Relaxed point defects in HgCd16Mg7Zn8O32 (C2/m)

Each is one defect in a periodic cell, named by the atoms that it adds and removes. Nearby atoms may have rearranged, and its site needn't be the most stable one. Unless it was free, the lattice is the bulk crystal's, which may come from another functional.

O in place of one Zn atom (Cd32Hg2Mg14O65Zn15, charge -2), relaxed in r2SCAN:
128
Lattice="-6.3559 6.3735 -9.0026 -6.3559 -6.3735 -9.0026 -12.7401 0 0.0199" pbc="T T T"
Zn -17.516 -1.572 -15.754
O -12.668 -0.372 -15.817
O -18.974 0.01 -15.654
Cd -14.365 1.494 -15.747
Zn -17.533 1.578 -15.743
O -22.283 -0.152 -15.6
O -16.045 -0.012 -15.629
O -10.979 -1.597 -13.555
O -17.517 -1.447 -13.588
Hg -12.639 0.118 -13.634
O -17.531 1.45 -13.579
Cd -12.708 -3.176 -13.508
Mg -22.22 -0.026 -13.486
Mg -19.096 0.01 -13.502
Mg -15.942 -0.003 -13.471
Cd -19.12 3.161 -13.496
Cd -15.899 3.184 -13.495
O -20.624 -1.468 -13.385
O -14.421 -1.536 -13.377
O -20.646 1.434 -13.425
Cd -12.706 3.18 -13.366
O -10.881 1.444 -13.263
O -14.504 1.525 -13.326
O -19.193 0.036 -11.351
Cd -17.489 -1.59 -11.295
Cd -11.127 -1.591 -11.253
O -9.364 -0.063 -11.312
O -15.814 0.009 -11.34
Zn -20.702 1.592 -11.26
Zn -14.319 -4.777 -11.234
Cd -11.145 -4.785 -11.238
Zn -7.984 -4.774 -11.189
O -19.235 -3.193 -11.201
O -15.745 -3.19 -11.159
Zn -20.67 -1.584 -11.245
Zn -14.326 -1.606 -11.229
O -12.891 -0.018 -11.21
Cd -17.502 1.61 -11.249
Zn -14.353 1.59 -11.216
O -19.203 3.212 -11.157
Zn -7.989 4.737 -11.189
Zn -14.333 4.794 -11.201
Cd -11.12 4.767 -11.238
O -12.82 -3.198 -11.143
O -9.431 -3.219 -11.115
Cd -11.103 1.572 -11.13
O -15.795 3.21 -11.117
O -12.853 3.193 -11.103
O -9.417 3.186 -11.111
O -17.479 -4.57 -9.128
O -14.316 -4.64 -9.058
Mg -19.047 -3.181 -9.118
O -17.452 -1.661 -9.057
O -14.296 -1.733 -9.091
O -7.932 -1.712 -9.125
O -7.94 1.727 -9.085
O -14.327 1.752 -9.054
O -7.982 4.618 -9.073
O -14.322 4.656 -9.062
Cd -12.752 -6.367 -8.982
O -7.946 -4.608 -9.043
Mg -15.94 -3.167 -8.984
Mg -12.732 -3.197 -8.993
Mg -9.517 -3.19 -9.004
Cd -19.073 0.001 -8.997
Cd -15.893 0.01 -9.003
Cd -12.72 -0.011 -9.014
Cd -9.512 -0.014 -9.007
Mg -19.087 3.203 -8.98
Mg -15.915 3.202 -8.992
Mg -12.741 3.201 -8.989
Mg -9.528 3.185 -9.005
Cd -9.523 6.36 -8.992
Cd -19.015 -6.274 -8.895
Cd -15.978 -6.306 -8.897
O -11.128 -4.663 -8.904
O -11.101 -1.758 -8.927
O -17.496 1.738 -8.945
O -11.116 1.75 -8.9
O -17.474 4.621 -8.94
O -11.149 4.647 -8.908
O -6.165 -2.745 -7.178
O -9.615 -3.198 -6.878
O -15.903 -2.989 -6.901
O -16.032 3.144 -6.863
O -6.228 3.103 -6.853
O -9.686 3.17 -6.874
O -12.589 -3.194 -6.831
Zn -11.089 -1.654 -6.793
Cd -14.254 -1.555 -6.752
Cd -7.979 -1.556 -6.751
O -12.543 0.004 -6.807
Zn -11.1 1.6 -6.778
Cd -7.933 1.58 -6.757
Zn -4.776 1.605 -6.761
O -12.611 3.163 -6.835
Cd -8.015 4.671 -6.751
Zn -17.447 4.765 -6.762
Cd -14.461 -4.774 -6.738
Zn -17.385 -1.525 -6.716
O -9.654 0.005 -6.654
O -6.222 0.039 -6.669
Cd -14.326 1.594 -6.748
Cd -14.296 4.746 -6.731
O -16.02 0.039 -6.612
O -6.05 -3.986 -6.383
Cd -15.996 -3.236 -4.601
O -10.994 -1.548 -4.614
O -4.806 -1.439 -4.558
O -10.993 1.542 -4.614
Hg -12.743 -0.039 -4.451
Mg -9.473 -0.008 -4.492
Mg -6.353 0.002 -4.505
Mg -3.235 -0.009 -4.472
O -4.795 1.434 -4.544
Cd -15.904 3.165 -4.474
Cd -12.728 3.19 -4.5
Cd -9.52 3.189 -4.495
O -14.5 -1.582 -4.358
O -7.912 -1.452 -4.442
O -7.921 1.437 -4.426
O -14.45 1.522 -4.39
O -9.434 -0.021 -2.362
O -6.497 -0.013 -2.325
O -3.087 0.002 -2.331
Cd -11.118 1.592 -2.303
Cd -11.144 -1.579 -2.213
O -12.934 -0.004 -2.119

O in place of one Zn atom (Cd32Hg2Mg14O65Zn15, charge -1, atomic moments summing to 0.9 μB), loosely relaxed in r2SCAN:
128
Lattice="-6.3559 6.3735 -9.0026 -6.3559 -6.3735 -9.0026 -12.7401 0 0.0199" pbc="T T T"
Zn -17.524 -1.571 -15.756
O -12.679 -0.352 -15.776
Cd -14.385 1.49 -15.74
Zn -17.539 1.579 -15.746
O -22.291 -0.154 -15.601
O -18.98 0.014 -15.649
O -16.047 -0.02 -15.632
O -10.978 -1.6 -13.56
O -17.501 -1.449 -13.586
Hg -12.657 0.076 -13.595
O -17.531 1.45 -13.58
Cd -15.871 -3.177 -13.498
Mg -22.22 -0.039 -13.492
Mg -19.098 0.009 -13.502
Mg -15.951 0.005 -13.476
Cd -19.121 3.16 -13.498
O -20.626 -1.468 -13.386
O -14.397 -1.514 -13.388
O -20.67 1.437 -13.425
Cd -12.727 3.202 -13.352
O -10.932 1.428 -13.302
O -14.493 1.535 -13.34
O -19.191 0.031 -11.354
Zn -20.671 -1.59 -11.252
Cd -17.489 -1.588 -11.288
Cd -11.115 -1.604 -11.252
O -9.371 -0.058 -11.32
O -15.805 0.013 -11.347
Zn -20.689 1.587 -11.263
Cd -17.504 1.612 -11.251
Zn -14.317 -4.778 -11.228
Cd -11.143 -4.785 -11.235
Zn -7.98 -4.773 -11.19
O -19.231 -3.19 -11.2
O -15.743 -3.183 -11.172
Zn -14.331 -1.611 -11.212
O -12.888 -0.011 -11.234
Zn -14.367 1.602 -11.209
O -19.205 3.211 -11.158
Zn -7.979 4.747 -11.197
Zn -14.336 4.799 -11.191
Cd -11.123 4.776 -11.234
O -12.819 -3.192 -11.148
O -9.423 -3.221 -11.11
Cd -11.094 1.575 -11.137
O -15.797 3.215 -11.118
O -12.849 3.186 -11.101
O -9.42 3.182 -11.132
O -17.479 -4.574 -9.122
O -14.318 -4.632 -9.058
Mg -19.052 -3.188 -9.13
O -14.295 -1.725 -9.09
O -7.925 -1.718 -9.119
O -14.325 1.746 -9.06
O -7.943 1.729 -9.092
O -7.982 4.619 -9.078
O -14.323 4.656 -9.061
Cd -12.754 -6.363 -8.977
O -7.94 -4.613 -9.027
Mg -15.942 -3.171 -8.977
Mg -12.729 -3.195 -8.991
Mg -9.515 -3.193 -8.998
O -17.458 -1.668 -9.04
Cd -19.072 0.003 -9.002
Cd -15.897 0.011 -9.003
Cd -12.719 -0.01 -9.019
Cd -9.507 -0.018 -9.008
Mg -19.084 3.2 -8.986
Mg -15.916 3.202 -8.989
Mg -12.74 3.2 -8.988
Mg -9.532 3.184 -9.01
Cd -9.53 6.363 -8.998
Cd -19.011 -6.275 -8.886
Cd -15.974 -6.306 -8.898
O -11.127 -4.66 -8.902
O -11.101 -1.753 -8.931
O -17.497 1.737 -8.947
O -11.115 1.748 -8.904
O -17.482 4.627 -8.933
O -11.147 4.645 -8.909
O -6.147 -2.768 -7.174
O -9.604 -3.191 -6.873
O -15.914 -2.989 -6.888
O -16.03 3.142 -6.862
O -6.228 3.107 -6.853
O -9.684 3.169 -6.869
O -12.586 -3.194 -6.831
Zn -11.088 -1.65 -6.794
Cd -7.976 -1.553 -6.757
O -12.541 0.006 -6.814
Zn -11.102 1.598 -6.777
Cd -7.928 1.574 -6.762
O -12.606 3.163 -6.834
Cd -8.014 4.663 -6.77
Zn -17.443 4.76 -6.765
Cd -14.464 -4.773 -6.739
Cd -14.251 -1.557 -6.745
Zn -17.376 -1.508 -6.715
O -9.654 0.008 -6.657
O -6.215 0.027 -6.671
Zn -17.506 1.607 -6.742
Cd -14.321 1.592 -6.746
Cd -14.295 4.747 -6.732
O -16.02 0.042 -6.615
O -6.066 -3.98 -6.377
Cd -15.99 -3.238 -4.588
O -11.004 -1.54 -4.614
O -4.8 -1.452 -4.559
O -10.991 1.55 -4.609
Cd -9.553 -3.179 -4.492
O -7.918 -1.444 -4.452
Hg -12.738 -0.034 -4.45
Mg -9.48 -0.005 -4.492
Mg -6.353 -0.003 -4.502
Mg -3.225 -0.012 -4.473
O -4.788 1.422 -4.545
Cd -15.898 3.158 -4.475
Cd -12.725 3.193 -4.498
Cd -6.338 3.177 -4.507
O -14.492 -1.582 -4.356
O -7.925 1.444 -4.428
O -14.441 1.516 -4.387
O -9.429 -0.022 -2.361
O -6.5 -0.013 -2.326
O -3.085 0.001 -2.332
Cd -11.118 1.589 -2.301
Cd -11.15 -1.574 -2.213
O -12.939 -0.004 -2.114

Mg in place of one O atom (Cd32Hg2Mg15O63Zn16, charge +2), loosely relaxed in r2SCAN:
128
Lattice="-6.3559 6.3735 -9.0026 -6.3559 -6.3735 -9.0026 -12.7401 0 0.0199" pbc="T T T"
Cd -19.07 0.001 -17.985
Cd -15.986 0 -17.986
Cd -12.909 0.008 -17.906
Zn -17.495 -1.597 -15.711
Cd -14.4 -1.585 -15.742
Mg -23.79 -0.065 -15.738
Zn -17.492 1.598 -15.711
Cd -14.386 1.591 -15.743
O -21.933 0.015 -15.65
O -18.887 0.002 -15.641
O -16.049 0.004 -15.596
O -10.937 -1.511 -14.039
O -10.926 1.485 -14.024
Hg -12.936 0.004 -13.928
Cd -22.249 -3.164 -13.464
O -17.543 -1.448 -13.514
Mg -22.067 0.005 -13.536
Mg -19.057 0.003 -13.457
O -17.544 1.454 -13.512
Cd -22.256 3.165 -13.463
Cd -19.071 -3.19 -13.445
Mg -16.011 0.005 -13.418
Cd -19.074 3.193 -13.439
O -14.528 -1.605 -13.257
O -20.608 -1.471 -13.346
O -20.606 1.478 -13.345
O -14.532 1.611 -13.255
O -9.507 -0.002 -11.474
Cd -11.153 -1.583 -11.358
O -12.817 0 -11.431
Cd -11.154 1.582 -11.35
Zn -7.961 -1.583 -11.251
O -19.223 0.004 -11.275
O -15.853 0.004 -11.27
Zn -7.967 1.578 -11.252
Zn -14.33 -4.769 -11.24
Zn -8.01 -4.758 -11.203
O -12.82 -3.16 -11.193
O -9.459 -3.159 -11.161
Cd -17.522 -1.611 -11.191
Zn -14.347 -1.593 -11.223
Cd -17.523 1.615 -11.181
Zn -14.344 1.587 -11.224
O -12.826 3.159 -11.192
O -9.46 3.155 -11.159
Zn -14.333 4.771 -11.238
Zn -8.011 4.758 -11.2
Cd -17.527 -4.797 -11.133
O -19.199 -3.239 -11.069
O -19.193 3.247 -11.053
Cd -17.53 4.803 -11.135
O -15.872 -3.253 -11.035
O -15.883 3.26 -11.02
O -14.275 -4.607 -9.103
O -8.026 -4.608 -9.07
O -14.279 -1.7 -9.129
O -7.994 -1.7 -9.114
Cd -12.688 -0.004 -9.123
Cd -9.581 -0.004 -9.062
O -14.275 1.69 -9.129
O -8.003 1.691 -9.113
O -14.275 4.608 -9.104
O -8.032 4.61 -9.069
Mg -12.684 -3.174 -9.029
Mg -9.595 -3.175 -9.014
Mg -15.775 -3.114 -8.998
Mg -6.481 -3.132 -9
O -11.12 -1.738 -8.988
Cd -15.899 -0.004 -8.982
Cd -6.383 -0.002 -9.001
O -11.123 1.735 -8.984
Mg -15.751 3.101 -8.995
Mg -6.514 3.122 -8.995
Mg -12.683 3.173 -9.025
Mg -9.602 3.174 -9.012
O -11.151 -4.634 -8.942
O -11.153 4.635 -8.943
O -17.525 -1.768 -8.822
O -17.53 1.792 -8.796
O -17.571 -4.851 -8.539
O -17.581 4.933 -8.43
O -9.677 -3.205 -6.871
O -15.829 -3.011 -6.915
O -12.523 -0.005 -6.869
O -15.795 3.021 -6.922
O -6.489 3.111 -6.851
O -9.685 3.201 -6.87
Zn -17.468 -3.972 -6.784
O -12.562 -3.143 -6.836
O -6.444 -3.106 -6.848
Zn -11.102 -1.607 -6.806
Zn -11.104 1.604 -6.805
O -12.566 3.142 -6.834
Zn -17.483 3.867 -6.778
Cd -14.189 -4.697 -6.732
Cd -8.046 -1.554 -6.737
Cd -14.205 -1.533 -6.737
Zn -4.75 -1.408 -6.73
O -6.277 -0.01 -6.651
Zn -17.487 1.349 -6.711
Cd -14.202 1.523 -6.734
Cd -8.055 1.539 -6.733
Cd -14.192 4.712 -6.733
O -15.971 -0.01 -6.607
O -9.694 -0.005 -6.643
O -11.036 -1.532 -4.569
O -4.81 -1.476 -4.621
O -11.033 1.53 -4.57
O -4.809 1.472 -4.635
Cd -9.606 -3.157 -4.455
Cd -6.434 -3.172 -4.479
Mg -9.536 -0.001 -4.455
Mg -6.415 -0.003 -4.462
Mg -3.207 -0.004 -4.456
Cd -9.606 3.16 -4.458
Cd -6.438 3.169 -4.479
O -7.965 -1.433 -4.382
Hg -12.734 0.001 -4.448
O -7.964 1.43 -4.382
O -14.458 -1.546 -4.329
O -14.46 1.543 -4.33
Cd -4.801 -1.593 -2.26
O -9.497 -0.003 -2.3
O -6.497 0.002 -2.338
O -3.1 -0.001 -2.339
Cd -4.799 1.592 -2.263
O -12.877 -0.001 -2.07
Cd -9.43 0.005 -0.002

Mg in place of one O atom (Cd32Hg2Mg15O63Zn16, charge +4), loosely relaxed in r2SCAN:
128
Lattice="-6.3559 6.3735 -9.0026 -6.3559 -6.3735 -9.0026 -12.7401 0 0.0199" pbc="T T T"
Cd -19.071 -0.001 -17.987
Cd -12.929 0.007 -17.962
Mg -23.736 -0.019 -15.783
O -21.882 0.003 -15.663
O -18.824 -0.001 -15.644
O -15.933 0.001 -15.599
O -11.032 -1.427 -14.168
O -11.028 1.395 -14.176
Mg -22.048 -0.001 -13.553
Hg -12.778 -0.001 -13.579
Cd -9.54 -3.134 -13.5
O -17.512 -1.458 -13.52
Mg -19.041 -0.001 -13.465
O -17.514 1.456 -13.52
Cd -9.542 3.132 -13.498
Cd -19.07 -3.197 -13.44
Cd -15.935 -3.193 -13.448
O -14.445 -1.539 -13.366
Mg -15.997 0.001 -13.435
O -14.446 1.545 -13.363
Cd -19.073 3.195 -13.438
Cd -15.938 3.191 -13.446
O -20.624 -1.483 -13.345
O -20.626 1.484 -13.346
O -9.553 -0.002 -11.509
Cd -11.141 -1.593 -11.266
Zn -7.962 -1.596 -11.257
O -19.226 -0.002 -11.283
O -15.825 0.001 -11.295
O -12.851 -0.001 -11.283
Cd -11.142 1.589 -11.259
Zn -7.968 1.582 -11.258
Cd -17.516 -4.791 -11.152
Zn -14.318 -4.776 -11.243
Zn -8.014 -4.753 -11.231
O -9.461 -3.161 -11.171
O -12.822 -3.131 -11.209
Cd -17.529 -1.606 -11.185
Zn -14.346 -1.595 -11.2
Cd -17.531 1.605 -11.182
Zn -14.344 1.592 -11.201
O -12.823 3.129 -11.208
O -9.463 3.156 -11.173
Cd -17.52 4.792 -11.158
Zn -14.322 4.779 -11.242
Zn -8.014 4.752 -11.23
O -19.191 -3.247 -11.059
O -15.849 -3.21 -11.054
O -19.191 3.247 -11.054
O -15.855 3.215 -11.048
O -14.279 -4.605 -9.124
O -8.032 -4.629 -9.059
O -14.282 -1.699 -9.094
O -8.004 -1.702 -9.123
O -14.278 1.691 -9.094
O -8.011 1.691 -9.125
O -14.279 4.603 -9.126
O -8.035 4.625 -9.063
Mg -12.689 -3.166 -9.016
Mg -9.606 -3.173 -9.006
Mg -15.752 -3.098 -8.997
Mg -6.512 -3.137 -9.011
O -11.118 -1.739 -8.957
Cd -15.894 -0.003 -8.988
Cd -12.689 -0.004 -9.035
Cd -9.58 -0.005 -9.039
Cd -6.387 -0.002 -9.002
O -11.119 1.735 -8.953
Mg -15.736 3.087 -9
Mg -6.534 3.126 -9.011
Mg -12.686 3.164 -9.013
Mg -9.609 3.17 -9.006
O -11.154 -4.631 -8.939
O -11.155 4.629 -8.94
O -17.533 -1.792 -8.792
O -17.537 1.807 -8.785
O -17.609 -4.92 -8.487
O -17.624 4.984 -8.424
O -9.71 -3.193 -6.857
O -6.531 -3.174 -6.852
O -15.829 -3.036 -6.894
O -15.816 3.044 -6.907
O -9.712 3.19 -6.857
O -6.544 3.168 -6.861
Zn -17.509 -3.887 -6.84
O -12.577 -3.148 -6.833
Zn -11.103 -1.608 -6.765
O -12.506 -0.004 -6.813
Zn -11.103 1.604 -6.766
O -12.578 3.143 -6.833
Zn -17.513 3.854 -6.843
Zn -11.153 -4.75 -6.724
Cd -14.173 -4.703 -6.744
Cd -8.083 -4.75 -6.739
Cd -14.211 -1.536 -6.712
Cd -8.05 -1.544 -6.739
Zn -17.466 -1.367 -6.713
O -6.275 -0.004 -6.651
Zn -17.469 1.352 -6.717
Cd -14.21 1.531 -6.711
Cd -8.054 1.537 -6.736
Cd -14.172 4.705 -6.744
Zn -11.154 4.748 -6.724
Cd -8.085 4.75 -6.743
O -15.96 -0.001 -6.609
O -9.685 -0.003 -6.627
O -4.805 1.487 -4.652
O -11.026 -1.549 -4.552
O -4.805 -1.494 -4.645
O -11.024 1.545 -4.552
Cd -6.426 -3.142 -4.486
Mg -9.546 -0.001 -4.455
Mg -6.419 0 -4.469
Mg -3.187 -0.001 -4.455
Cd -6.422 3.143 -4.488
O -7.97 -1.439 -4.374
Hg -12.739 0.001 -4.442
O -7.967 1.441 -4.375
O -14.472 -1.566 -4.337
O -14.473 1.566 -4.337
Cd -4.798 -1.595 -2.262
O -9.499 -0.002 -2.3
O -6.484 0 -2.349
O -3.106 -0.001 -2.35
Cd -4.798 1.593 -2.263
O -12.884 -0.003 -2.109
Cd -9.423 0.003 -0.022
Cd -3.288 -0.001 -0.006

Mg in place of one O atom (Cd32Hg2Mg15O63Zn16, charge +3, atomic moments summing to 0.7 μB), loosely relaxed in r2SCAN:
128
Lattice="-6.3559 6.3735 -9.0026 -6.3559 -6.3735 -9.0026 -12.7401 0 0.0199" pbc="T T T"
Cd -19.07 0 -17.987
Cd -12.923 0.007 -17.929
Mg -23.777 -0.027 -15.757
Cd -14.403 -1.586 -15.737
O -21.914 0.005 -15.665
Zn -17.497 1.611 -15.718
Cd -14.397 1.586 -15.735
O -18.855 -0.001 -15.642
O -15.996 0.002 -15.595
O -10.992 -1.464 -14.117
O -10.983 1.436 -14.121
Hg -12.841 0 -13.689
Mg -22.061 0 -13.553
Cd -15.947 -3.203 -13.454
Cd -9.532 -3.146 -13.496
O -17.531 -1.455 -13.515
Mg -19.051 -0.001 -13.463
O -17.533 1.455 -13.514
Cd -9.535 3.142 -13.495
Cd -15.949 3.203 -13.452
Cd -19.074 -3.194 -13.44
Mg -16.01 0.001 -13.429
Cd -19.077 3.194 -13.437
O -14.49 -1.571 -13.325
O -20.622 -1.478 -13.349
O -20.622 1.479 -13.349
O -14.493 1.574 -13.323
O -9.538 -0.001 -11.498
Cd -11.146 -1.591 -11.296
Zn -7.965 -1.59 -11.256
O -19.23 -0.001 -11.281
O -15.836 0.001 -11.285
O -12.837 0 -11.347
Cd -11.147 1.587 -11.289
Zn -7.97 1.578 -11.257
Zn -14.321 -4.774 -11.243
Zn -8.013 -4.755 -11.218
O -9.462 -3.158 -11.169
O -12.822 -3.14 -11.206
Cd -17.528 -1.607 -11.185
Zn -14.349 -1.595 -11.214
Cd -17.53 1.607 -11.181
Zn -14.348 1.592 -11.214
O -12.825 3.139 -11.205
O -9.463 3.153 -11.169
Zn -14.324 4.776 -11.242
Zn -8.014 4.755 -11.217
Cd -17.519 -4.793 -11.134
O -19.195 -3.242 -11.065
O -19.193 3.244 -11.057
Cd -17.522 4.795 -11.136
O -15.856 -3.224 -11.048
O -15.862 3.228 -11.041
O -14.274 -4.605 -9.117
O -8.034 -4.615 -9.071
O -14.279 -1.7 -9.108
O -8.002 -1.699 -9.121
Cd -12.687 -0.004 -9.069
O -14.276 1.691 -9.108
O -8.009 1.689 -9.121
O -14.274 4.603 -9.119
O -8.038 4.614 -9.072
Mg -12.685 -3.171 -9.02
Mg -9.601 -3.177 -9.004
Mg -15.76 -3.106 -9
Mg -6.504 -3.134 -9.008
O -11.118 -1.739 -8.965
Cd -15.895 -0.003 -8.986
Cd -9.582 -0.004 -9.045
Cd -6.385 -0.002 -9.002
O -11.12 1.735 -8.961
Mg -15.744 3.096 -9
Mg -6.527 3.125 -9.008
Mg -12.684 3.168 -9.017
Mg -9.604 3.174 -9.004
O -11.154 -4.632 -8.942
O -11.155 4.631 -8.943
O -17.528 -1.779 -8.803
O -17.532 1.796 -8.794
O -17.587 -4.885 -8.525
O -17.596 4.95 -8.456
O -9.687 -3.205 -6.859
O -6.496 -3.149 -6.854
O -15.822 -3.023 -6.905
O -15.808 3.029 -6.915
O -6.515 3.145 -6.861
O -9.691 3.202 -6.859
Zn -17.487 -3.919 -6.83
O -12.57 -3.15 -6.832
Zn -11.099 -1.612 -6.772
O -12.51 -0.004 -6.831
Zn -11.1 1.607 -6.774
O -12.572 3.146 -6.832
Zn -17.495 3.873 -6.828
Cd -14.185 -4.707 -6.742
Cd -8.046 -1.55 -6.738
Cd -14.205 -1.534 -6.72
Zn -17.471 -1.377 -6.71
O -6.274 -0.004 -6.651
Zn -17.473 1.356 -6.717
Cd -14.204 1.529 -6.719
Cd -8.052 1.543 -6.734
Cd -14.186 4.71 -6.742
Zn -11.142 4.76 -6.715
O -15.961 -0.002 -6.607
O -9.686 -0.003 -6.63
O -11.03 -1.542 -4.554
O -4.808 -1.486 -4.636
O -11.028 1.538 -4.555
O -4.807 1.48 -4.644
Cd -6.428 -3.153 -4.486
Mg -9.54 -0.001 -4.452
Mg -6.417 -0.001 -4.468
Mg -3.197 -0.001 -4.454
Cd -6.426 3.152 -4.488
O -7.966 -1.438 -4.377
Hg -12.738 0 -4.436
O -7.964 1.437 -4.377
O -14.469 -1.559 -4.333
O -14.468 1.557 -4.333
Cd -4.8 -1.594 -2.261
O -9.497 -0.003 -2.301
O -6.489 0 -2.346
O -3.107 -0.001 -2.346
Cd -4.799 1.592 -2.263
O -12.881 -0.002 -2.083
Cd -9.425 0.003 -0.01
Cd -3.281 -0.001 0.006

Hg in place of one O atom (Cd32Hg3Mg14O63Zn16, charge +2), loosely relaxed in r2SCAN:
128
Lattice="-6.3559 6.3735 -9.0026 -6.3559 -6.3735 -9.0026 -12.7401 0 0.0199" pbc="T T T"
Cd -22.273 -0.002 -17.982
Zn -17.523 -1.595 -15.737
O -22.343 0.008 -15.678
O -18.966 -0.001 -15.65
O -16.035 -0.002 -15.658
Zn -17.522 1.591 -15.737
Hg -12.114 -0.002 -15.596
O -11.033 -1.57 -13.766
O -11.031 1.563 -13.759
O -17.53 -1.446 -13.562
O -17.53 1.443 -13.563
Cd -19.084 -3.173 -13.486
Cd -15.902 -3.179 -13.471
Cd -9.534 -3.189 -13.469
O -14.441 -1.54 -13.467
Mg -22.22 0.001 -13.542
Mg -19.099 -0.001 -13.495
Mg -15.975 -0.001 -13.5
O -14.439 1.533 -13.476
Cd -19.084 3.171 -13.487
Cd -15.9 3.174 -13.47
Cd -9.534 3.188 -13.469
O -20.678 -1.452 -13.422
O -20.677 1.452 -13.422
Hg -12.775 -0.005 -13.085
O -9.54 -0.002 -11.434
Zn -20.685 -1.589 -11.26
O -19.268 -0.001 -11.343
O -15.813 -0.002 -11.35
Zn -20.687 1.588 -11.26
Cd -17.485 -4.758 -11.233
Cd -11.152 -4.781 -11.243
Zn -7.998 -4.748 -11.239
O -12.829 -3.126 -11.163
Cd -17.518 -1.581 -11.24
Cd -11.113 -1.626 -11.216
Cd -17.518 1.579 -11.238
Cd -11.115 1.626 -11.213
O -12.831 3.133 -11.16
Zn -8.001 4.745 -11.238
Cd -17.485 4.754 -11.232
Cd -11.152 4.779 -11.243
O -19.202 -3.208 -11.144
O -15.782 -3.185 -11.11
O -9.417 -3.174 -11.128
Zn -14.386 -1.641 -11.111
Zn -14.385 1.646 -11.105
O -19.202 3.207 -11.143
O -15.781 3.181 -11.106
O -9.42 3.171 -11.126
O -13.012 0.015 -10.994
O -14.308 -4.638 -9.081
O -7.963 -4.628 -9.069
O -7.95 -1.717 -9.102
O -7.952 1.712 -9.102
O -14.309 4.636 -9.078
O -7.964 4.626 -9.066
Mg -12.711 -3.184 -8.979
Mg -9.553 -3.176 -9.003
Mg -15.849 -3.142 -9.025
Mg -6.381 -3.148 -9.038
O -14.31 -1.739 -9.022
Cd -19.1 -0.001 -8.999
Cd -15.892 0 -8.973
Cd -9.53 -0.001 -9.017
O -14.312 1.738 -9.013
Mg -15.852 3.142 -9.022
Mg -6.384 3.146 -9.038
Mg -12.712 3.183 -8.975
Mg -9.552 3.174 -9.003
Cd -12.733 6.373 -8.99
O -17.493 -4.598 -8.893
O -11.146 -4.637 -8.927
O -17.5 -1.714 -8.909
O -11.1 -1.746 -8.928
Cd -12.674 -0.002 -8.899
O -17.502 1.712 -8.905
O -11.102 1.745 -8.923
O -17.496 4.595 -8.89
O -11.147 4.636 -8.926
Zn -17.335 -4.243 -6.871
O -9.66 -3.18 -6.876
O -6.271 -3.137 -6.871
O -15.892 -3.031 -6.884
O -15.894 3.031 -6.883
O -6.279 3.13 -6.868
O -9.662 3.175 -6.875
Zn -17.347 4.232 -6.871
Cd -8.052 -4.726 -6.777
O -12.592 -3.18 -6.826
Zn -11.063 -1.63 -6.763
Zn -11.065 1.628 -6.763
O -12.594 3.178 -6.823
Cd -8.053 4.722 -6.773
Cd -14.289 -4.77 -6.749
Cd -14.245 -1.551 -6.707
Cd -7.959 -1.575 -6.747
Zn -17.492 -1.474 -6.717
O -12.486 -0.003 -6.748
Zn -17.492 1.467 -6.716
Cd -14.246 1.549 -6.705
Cd -7.962 1.567 -6.747
Cd -14.294 4.772 -6.748
O -15.997 -0.002 -6.597
O -9.631 -0.003 -6.645
O -6.237 -0.003 -6.649
O -10.984 -1.565 -4.585
O -4.799 -1.454 -4.569
O -4.799 1.449 -4.571
O -10.984 1.557 -4.585
Cd -6.387 -3.165 -4.495
Hg -12.709 -0.002 -4.468
Mg -9.493 -0.003 -4.488
Mg -6.374 -0.003 -4.472
Mg -3.222 -0.002 -4.468
Cd -6.388 3.156 -4.493
O -14.464 -1.554 -4.355
O -7.929 -1.448 -4.399
O -7.93 1.443 -4.399
O -14.464 1.553 -4.355
O -9.477 -0.004 -2.326
O -6.504 0 -2.327
O -3.089 -0.002 -2.33
Zn -7.963 -1.576 -2.23
O -12.904 -0.001 -2.211
Zn -7.966 1.571 -2.231
Cd -12.82 -0.001 -0.099
Cd -3.231 -0.002 -0.001
